Relaxed structures from a DFT study of C on Ga's site at the As core of the 90° Shockley partial in GaAs (F-43m)

They can include metastable forms and reference structures, such as a clean host or a free molecule. Learned potentials proposed many of the starting structures, and made any amorphous part.

The defect in the dipole's cell (As288CGa287, charge +1), relaxed in r2SCAN:
576
Lattice="19.6274 -19.6999 0.0151 21.968 19.6999 -0.0305 0 0 16.0337" pbc="T T T"
As 10.986 -10.314 0.009
As 17.955 -10.296 0.004
As 24.892 -10.225 0.003
Ga 20.278 -9.457 0.004
As 20.326 -6.995 0.009
As 27.228 -6.972 0.009
Ga 15.706 -6.167 0
Ga 22.647 -6.159 0.008
Ga 29.536 -6.18 0.022
Ga 8.611 -6.142 0.008
As 8.518 -3.674 0.011
As 15.833 -3.705 0.001
As 22.769 -3.7 0.013
As 29.612 -3.733 0.034
Ga 18.196 -2.886 0.008
Ga 25.09 -2.861 0.008
As 18.527 -0.438 0.008
As 25.375 -0.41 0.009
Ga 20.856 0.419 -0.002
As 21.141 2.866 0.005
As 28.107 2.859 0.019
As 14.353 2.995 -0.001
Ga 16.647 3.745 0.001
Ga 23.473 3.707 0.008
As 30.578 6.095 0.027
As 16.715 6.178 0.006
As 23.584 6.163 0.002
Ga 32.936 6.878 -0.02
Ga 19.012 6.986 -0.002
Ga 25.913 6.98 0.007
As 12.137 9.421 -0.012
As 19.031 9.432 -0.005
As 25.951 9.442 -0.006
Ga 14.435 10.207 0.023
Ga 21.326 10.265 -0.012
Ga 28.279 10.253 0.001
As 21.288 12.723 -0.023
As 28.256 12.722 -0.016
Ga 16.703 13.405 -0.016
Ga 23.591 13.543 -0.024
Ga 31.922 -2.968 0.122
As 3.455 -0.416 0.051
Ga 7.899 0.424 0.064
Ga 30.51 3.613 0.063
As 14.41 12.64 0.055
Ga 13.905 0.611 0.249
As 32.398 -0.556 0.384
Ga 11.624 0.613 1.339
As 34.879 -0.467 1.498
Ga 12.184 -6.084 1.942
As 12.244 -3.592 1.86
Ga 35.164 -2.943 1.916
Ga 39.211 0.435 1.93
As 10.965 2.933 1.905
As 34.115 5.954 1.949
As 20.005 16.003 1.948
As 21.926 19.273 1.929
As 16.998 -16.819 2.006
Ga 19.299 -15.985 2.002
As 19.168 -13.54 2.003
As 26.052 -13.492 1.99
Ga 14.456 -12.8 1.998
Ga 21.473 -12.712 2.003
As 14.465 -10.307 1.997
As 21.444 -10.26 2.006
As 28.326 -10.237 1.995
Ga 16.797 -9.463 2.008
Ga 30.638 -9.476 2.005
Ga 9.826 -9.431 2.014
Ga 23.748 -9.427 2.009
As 16.845 -6.99 2.017
As 23.782 -6.978 2.011
As 30.644 -7.046 2.012
As 9.838 -6.929 2.006
Ga 19.183 -6.17 2.015
Ga 26.09 -6.165 2.008
As 5.032 -3.674 2.011
As 19.31 -3.707 2.026
As 26.183 -3.713 2.009
Ga 21.65 -2.868 2.018
Ga 28.49 -2.918 2.017
Ga 14.682 -2.839 1.985
As 28.768 -0.468 1.964
As 21.927 -0.415 2.025
Ga 4.636 0.432 2.046
Ga 17.492 0.416 2.032
Ga 24.261 0.436 2.007
As 4.243 2.879 1.992
As 17.716 2.866 2.009
As 24.611 2.88 2.018
Ga 34.157 3.4 1.962
Ga 20.026 3.695 2.012
Ga 26.98 3.692 2.032
Ga 6.494 3.771 1.96
Ga 13.214 3.821 1.981
As 20.133 6.149 2.005
As 13.271 6.239 2.006
As 27.074 6.156 2.016
Ga 29.429 6.938 2.035
Ga 8.711 7.032 1.952
Ga 15.582 6.979 2.011
Ga 22.441 6.987 2.006
As 15.59 9.413 2.018
As 22.478 9.446 1.995
As 29.463 9.425 2.007
Ga 17.886 10.224 2.006
Ga 24.792 10.272 1.997
As 17.852 12.667 2
As 24.768 12.734 1.984
Ga 20.121 13.537 1.972
Ga 27.087 13.561 1.989
Ga 22.288 16.819 1.954
Ga 32.928 -6.227 2.092
Ga 7.353 -2.813 2.053
As 15.183 -0.415 2.071
As 31.688 2.723 2.082
As 32.901 -3.775 2.177
As 7.028 -0.355 2.193
Ga 31.087 0.312 2.295
As 11.764 -0.377 3.675
Ga 35.819 0.426 3.777
Ga 11.18 -2.78 3.916
As 38.156 -0.438 3.922
Ga 27.679 0.396 3.947
Ga 9.858 3.816 3.937
As 20.443 -16.824 4.006
Ga 22.73 -15.987 4.011
As 15.683 -13.544 4.005
As 22.619 -13.54 4.009
Ga 18.004 -12.72 4.008
Ga 24.909 -12.711 4.008
As 10.993 -10.313 4.004
As 17.979 -10.264 4.01
As 24.874 -10.268 4.011
Ga 27.17 -9.466 4.003
Ga 13.309 -9.424 3.993
Ga 20.298 -9.441 4.012
As 20.341 -6.985 4.015
As 27.175 -7.036 4.013
As 13.332 -6.927 3.98
Ga 29.485 -6.319 4.014
Ga 22.656 -6.152 4.015
Ga 15.688 -6.134 4.019
Ga 8.682 -6.034 4.017
As 29.48 -3.908 4.004
As 15.784 -3.662 4.035
As 22.778 -3.697 4.018
As 36.253 -3.74 3.966
As 8.702 -3.517 4.022
Ga 3.793 -2.881 4.001
Ga 18.168 -2.866 4.029
Ga 25.097 -2.87 4.014
As 3.439 -0.425 3.995
As 25.363 -0.417 4.005
Ga 1.104 0.423 3.958
As 28.151 2.827 4.031
As 35.442 2.843 3.981
As 14.29 2.878 3.97
As 21.145 2.87 4.021
As 7.574 2.995 3.987
Ga 16.591 3.684 4.01
Ga 23.477 3.71 4.02
Ga 37.762 3.706 3.965
As 16.689 6.134 4.012
As 30.599 6.069 4.049
As 9.849 6.243 3.951
As 23.593 6.171 4.012
Ga 32.953 6.875 3.97
Ga 12.143 7.029 4.008
Ga 18.992 6.954 4.009
Ga 25.923 6.997 4.014
As 19.025 9.403 4.004
As 12.139 9.454 4.013
As 25.97 9.465 4.001
Ga 14.45 10.207 4.022
Ga 21.317 10.256 3.995
Ga 28.305 10.295 4.001
As 14.438 12.637 4.047
As 21.281 12.715 3.978
As 28.311 12.781 3.989
Ga 16.7 13.502 3.987
Ga 23.581 13.535 3.982
As 23.463 15.992 3.963
Ga 18.877 16.808 3.966
As 18.498 -0.418 4.086
Ga 14.066 0.412 4.066
Ga 20.851 0.42 4.056
Ga 30.585 3.576 4.098
Ga 31.695 -3.03 4.198
Ga 8.053 0.609 4.259
As 31.178 -0.636 4.687
Ga 10.32 0.607 5.352
As 28.91 -0.605 5.802
As 34.829 -0.484 5.787
Ga 39.3 0.433 5.929
As 10.943 2.928 5.917
As 16.97 -16.821 6.004
Ga 19.276 -15.99 6.011
As 19.168 -13.538 6.016
As 26.045 -13.497 6.026
Ga 14.511 -12.714 6.011
Ga 21.473 -12.716 6.018
As 21.443 -10.263 6.019
As 14.493 -10.246 6.001
As 28.317 -10.249 6.009
Ga 30.62 -9.47 6.036
Ga 9.829 -9.432 6.012
Ga 16.824 -9.433 6.013
Ga 23.745 -9.434 6.015
As 16.867 -6.971 6.012
As 23.776 -6.986 6.021
As 30.618 -7.043 6.042
As 9.839 -6.931 6.017
Ga 19.203 -6.156 6.02
Ga 26.083 -6.188 6.022
Ga 12.183 -6.081 6.004
As 5.005 -3.697 6.002
As 19.333 -3.699 6.021
As 26.159 -3.742 6.026
As 12.234 -3.585 6.004
Ga 28.465 -3.009 5.999
Ga 21.676 -2.865 6.029
Ga 35.104 -2.944 5.964
Ga 7.32 -2.837 6.007
As 22.002 -0.417 6.04
Ga 4.473 0.431 6.028
Ga 24.34 0.435 6.039
As 4.232 2.885 6.005
As 17.696 2.86 6.021
As 24.626 2.884 6.023
Ga 13.235 3.729 5.98
Ga 20.015 3.688 6.021
Ga 26.989 3.691 6.012
Ga 34.241 3.673 6.02
Ga 6.498 3.766 6.018
As 20.126 6.146 6.017
As 34.163 6.134 5.994
As 13.258 6.174 5.999
As 27.082 6.156 6.015
Ga 8.71 7.016 5.972
Ga 15.563 6.96 6.012
Ga 22.436 6.983 6.011
Ga 29.431 6.957 6.028
As 15.585 9.397 6.019
As 22.473 9.442 6.002
As 29.462 9.438 6.007
Ga 17.878 10.224 5.997
Ga 24.788 10.264 6.002
As 17.854 12.671 5.978
As 24.757 12.725 5.989
Ga 20.132 13.524 5.986
Ga 27.075 13.544 5.986
As 20.033 15.979 5.969
Ga 22.307 16.822 5.973
As 22.01 19.283 5.953
Ga 32.921 -6.293 6.066
As 32.896 -3.867 6.114
Ga 14.648 -2.806 6.062
As 6.773 -0.415 6.089
Ga 17.334 0.417 6.088
As 31.917 2.807 6.113
As 14.935 -0.352 6.206
Ga 32.605 0.421 6.345
As 10.185 -0.404 7.674
Ga 35.958 0.371 7.79
As 36.261 -3.806 7.949
Ga 10.832 -2.804 7.918
As 38.255 -0.445 7.933
Ga 9.871 3.782 7.936
As 20.431 -16.823 8.021
Ga 22.721 -15.987 8.025
As 15.683 -13.541 8.018
As 22.626 -13.533 8.023
Ga 18.002 -12.714 8.023
Ga 24.908 -12.668 8.019
As 10.992 -10.272 8.028
As 17.98 -10.254 8.023
As 24.889 -10.227 8.022
Ga 13.322 -9.433 8.011
Ga 20.3 -9.432 8.025
Ga 27.194 -9.419 8.014
As 13.365 -6.956 7.991
As 20.345 -6.973 8.029
As 27.223 -6.974 8.028
Ga 15.715 -6.154 8.021
Ga 29.529 -6.178 8.045
Ga 8.611 -6.146 8.026
Ga 22.666 -6.145 8.031
As 8.514 -3.677 8.03
As 15.842 -3.694 8.022
As 22.799 -3.686 8.035
As 29.596 -3.724 8.043
Ga 3.82 -2.872 8.021
Ga 18.207 -2.877 8.032
Ga 25.13 -2.855 8.039
As 18.545 -0.431 8.034
As 25.562 -0.415 7.982
Ga 1.12 0.424 8.03
Ga 20.882 0.418 8.031
Ga 27.983 0.414 7.994
As 35.448 2.802 7.993
As 7.625 2.889 8.001
As 21.147 2.868 8.023
As 28.198 2.861 7.995
As 14.352 2.995 8.017
Ga 23.48 3.709 8.022
Ga 37.75 3.7 7.991
Ga 16.643 3.751 8.02
As 30.607 6.101 8.025
As 9.84 6.213 7.972
As 16.711 6.184 8.022
As 23.586 6.167 8.018
Ga 32.946 6.938 8.004
Ga 12.139 6.995 8.003
Ga 19.006 6.996 8.016
Ga 25.918 6.978 8.016
As 12.136 9.425 8.015
As 19.026 9.443 8.012
As 25.952 9.442 8.009
Ga 14.445 10.189 8.025
Ga 21.326 10.266 8.007
Ga 28.28 10.258 8.011
As 14.433 12.616 8.044
As 21.29 12.719 7.997
As 28.253 12.725 7.999
Ga 16.709 13.457 7.979
Ga 23.591 13.544 7.996
As 23.484 16.001 7.985
Ga 18.872 16.792 7.967
As 3.467 -0.417 8.077
Ga 7.887 0.419 8.083
Ga 30.603 3.614 8.074
Ga 31.923 -3.025 8.177
Ga 13.898 0.611 8.271
As 32.522 -0.638 8.587
Ga 11.624 0.612 9.347
As 34.794 -0.64 9.681
As 12.243 -3.588 9.879
As 10.966 2.932 9.922
As 16.968 -16.83 10.019
Ga 19.272 -15.989 10.027
As 19.168 -13.538 10.026
As 26.047 -13.495 10.01
Ga 14.467 -12.763 10.022
Ga 21.474 -12.709 10.026
As 14.474 -10.279 10.022
As 21.451 -10.255 10.027
As 28.314 -10.241 10.017
Ga 30.619 -9.475 10.032
Ga 9.831 -9.43 10.046
Ga 16.807 -9.446 10.03
Ga 23.755 -9.417 10.031
As 16.856 -6.975 10.038
As 23.8 -6.966 10.034
As 30.617 -7.047 10.045
As 9.84 -6.928 10.031
Ga 19.195 -6.158 10.036
Ga 12.186 -6.08 9.965
Ga 26.11 -6.143 10.035
As 5.025 -3.674 10.038
As 19.331 -3.696 10.045
As 26.23 -3.689 10.042
Ga 35.143 -3.055 9.968
Ga 21.678 -2.859 10.039
Ga 14.683 -2.834 10.004
As 22.015 -0.411 10.028
Ga 17.492 0.42 10.048
Ga 24.395 0.423 10.004
Ga 39.253 0.419 9.982
As 4.24 2.876 10.013
As 17.717 2.872 10.025
As 24.64 2.877 10.015
Ga 34.128 3.539 9.997
Ga 20.026 3.701 10.025
Ga 27.007 3.675 10.018
Ga 6.491 3.768 9.979
Ga 13.213 3.822 9.997
As 34.11 6.043 9.997
As 27.089 6.145 10.014
As 13.271 6.239 10.025
As 20.131 6.155 10.019
Ga 8.705 7.028 9.973
Ga 15.581 6.982 10.028
Ga 22.441 6.991 10.022
Ga 29.436 6.952 10.029
As 15.588 9.414 10.035
As 29.464 9.435 10.014
As 22.475 9.451 10.016
Ga 17.876 10.245 10.018
Ga 24.791 10.272 10.013
As 17.838 12.692 10.011
As 24.764 12.735 10.006
Ga 20.123 13.523 10
Ga 27.083 13.561 10.009
As 20.016 15.974 9.981
Ga 22.29 16.815 9.985
As 21.958 19.271 9.988
Ga 32.926 -6.335 10.083
Ga 28.548 -2.885 10.066
Ga 7.348 -2.816 10.075
As 15.186 -0.412 10.086
As 28.938 -0.442 10.074
Ga 4.622 0.428 10.084
As 31.703 2.778 10.117
As 32.917 -3.934 10.166
As 7.017 -0.357 10.218
Ga 31.265 0.349 10.42
As 11.761 -0.375 11.685
Ga 11.179 -2.778 11.934
As 38.02 -0.459 11.897
As 20.443 -16.826 12.023
Ga 22.73 -15.983 12.029
As 15.654 -13.583 12.022
As 22.624 -13.533 12.03
Ga 17.979 -12.741 12.026
Ga 24.915 -12.696 12.027
As 10.995 -10.322 12.047
As 17.971 -10.279 12.029
As 24.891 -10.246 12.032
Ga 13.306 -9.428 12.024
Ga 20.293 -9.446 12.031
Ga 27.189 -9.424 12.026
As 20.346 -6.987 12.034
As 27.218 -6.981 12.039
As 13.332 -6.93 12.002
Ga 15.687 -6.135 12.039
Ga 22.665 -6.146 12.036
Ga 8.682 -6.035 12.038
As 36.239 -3.752 12.034
As 22.804 -3.69 12.04
As 8.702 -3.518 12.041
Ga 3.783 -2.881 12.032
Ga 18.171 -2.865 12.04
Ga 25.132 -2.854 12.047
As 3.419 -0.427 12.043
As 25.455 -0.406 12.044
Ga 35.557 0.297 12.022
Ga 1.072 0.416 12.031
Ga 20.873 0.419 12.042
As 35.367 2.758 11.977
As 14.292 2.878 11.984
As 21.153 2.87 12.025
As 7.576 2.994 12.003
Ga 16.592 3.689 12.025
Ga 23.489 3.705 12.022
Ga 37.699 3.655 11.981
Ga 9.859 3.814 11.952
As 16.688 6.14 12.032
As 9.849 6.242 11.968
As 23.597 6.167 12.019
Ga 32.953 6.863 12.035
Ga 12.142 7.029 12.025
Ga 18.99 6.961 12.022
Ga 25.929 6.988 12.017
As 19.019 9.412 12.015
As 12.137 9.453 12.029
As 25.972 9.459 12.012
Ga 14.452 10.195 12.049
Ga 21.313 10.26 12.021
Ga 28.305 10.291 12.017
As 21.271 12.72 12.015
As 28.311 12.777 12.006
Ga 16.689 13.501 12.02
Ga 23.574 13.536 12.007
As 23.451 15.993 12
Ga 18.854 16.814 11.972
Ga 29.523 -6.197 12.052
As 29.596 -3.757 12.069
As 15.786 -3.662 12.051
As 18.514 -0.417 12.088
Ga 14.064 0.413 12.078
Ga 27.805 0.423 12.061
As 28.136 2.867 12.05
Ga 30.529 3.652 12.097
As 30.583 6.119 12.056
As 14.436 12.616 12.073
Ga 31.874 -2.938 12.153
As 32.471 -0.593 12.317
Ga 8.053 0.608 12.277
Ga 10.322 0.609 13.365
Ga 39.103 0.405 13.93
As 10.946 2.929 13.933
As 16.967 -16.839 13.994
Ga 19.276 -16.001 14.018
As 19.157 -13.551 14.03
As 26.051 -13.491 14.042
Ga 14.449 -12.805 14.031
Ga 21.466 -12.717 14.035
As 14.466 -10.312 14.022
As 21.444 -10.262 14.036
As 28.325 -10.238 14.025
Ga 16.797 -9.471 14.031
Ga 30.626 -9.45 14.044
Ga 9.828 -9.435 14.04
Ga 23.75 -9.421 14.033
As 16.852 -7 14.028
As 23.794 -6.969 14.041
As 9.838 -6.934 14.038
Ga 19.188 -6.173 14.033
Ga 12.181 -6.084 14.022
Ga 26.105 -6.145 14.043
As 5.008 -3.701 14.021
As 19.322 -3.712 14.032
As 12.235 -3.587 14.019
Ga 21.664 -2.872 14.035
Ga 7.321 -2.837 14.024
As 21.978 -0.422 14.038
Ga 24.306 0.435 14.027
As 4.239 2.888 14.018
As 17.7 2.86 14.033
As 24.611 2.883 14.036
Ga 34.139 3.373 14.041
Ga 13.237 3.728 13.994
Ga 20.021 3.686 14.028
Ga 26.966 3.707 14.043
Ga 6.503 3.772 14.032
As 34.12 5.939 14.046
As 20.128 6.145 14.027
As 13.261 6.172 14.014
As 27.071 6.167 14.034
Ga 8.714 7.025 13.986
Ga 15.563 6.963 14.037
Ga 22.441 6.977 14.024
As 22.474 9.437 14.019
As 29.458 9.442 14.029
Ga 17.879 10.216 14.018
Ga 24.79 10.257 14.016
As 17.846 12.658 14.004
As 24.758 12.719 14.005
Ga 20.109 13.547 14.02
Ga 27.076 13.539 14.004
As 19.987 16.016 14.008
Ga 22.273 16.831 14.003
As 21.883 19.282 14.007
As 30.638 -7.02 14.055
Ga 32.939 -6.258 14.088
As 32.947 -3.84 14.132
As 26.222 -3.692 14.056
Ga 28.536 -2.875 14.065
Ga 35.16 -2.862 14.065
Ga 14.647 -2.808 14.076
As 6.779 -0.416 14.111
As 28.898 -0.439 14.089
Ga 4.482 0.434 14.051
Ga 17.338 0.417 14.09
As 31.683 2.749 14.112
Ga 29.418 6.964 14.054
As 15.582 9.401 14.053
As 14.937 -0.353 14.215
Ga 31.301 0.299 14.225
As 34.834 -0.407 14.326
As 10.197 -0.403 15.691
Ga 10.837 -2.805 15.933
Ga 9.874 3.784 15.95
As 20.439 -16.822 16.026
Ga 22.728 -15.985 16.035
As 15.636 -13.638 16.03
As 22.628 -13.532 16.036
Ga 17.964 -12.767 16.035
Ga 24.91 -12.666 16.034
Ga 13.31 -9.459 16.023
Ga 27.197 -9.417 16.029
As 13.358 -6.976 16.005
As 36.236 -3.87 15.998
Ga 3.817 -2.871 16.033
As 37.905 -0.343 15.989
C 35.911 0.281 15.962
Ga 1.099 0.423 16.023
Ga 27.706 0.424 16.008
As 35.523 2.407 16.006
As 7.628 2.892 16.015
Ga 37.751 3.584 15.994
As 9.842 6.215 15.985
Ga 12.142 6.992 16.015
As 23.481 16.001 15.994
Ga 18.776 16.832 16.004
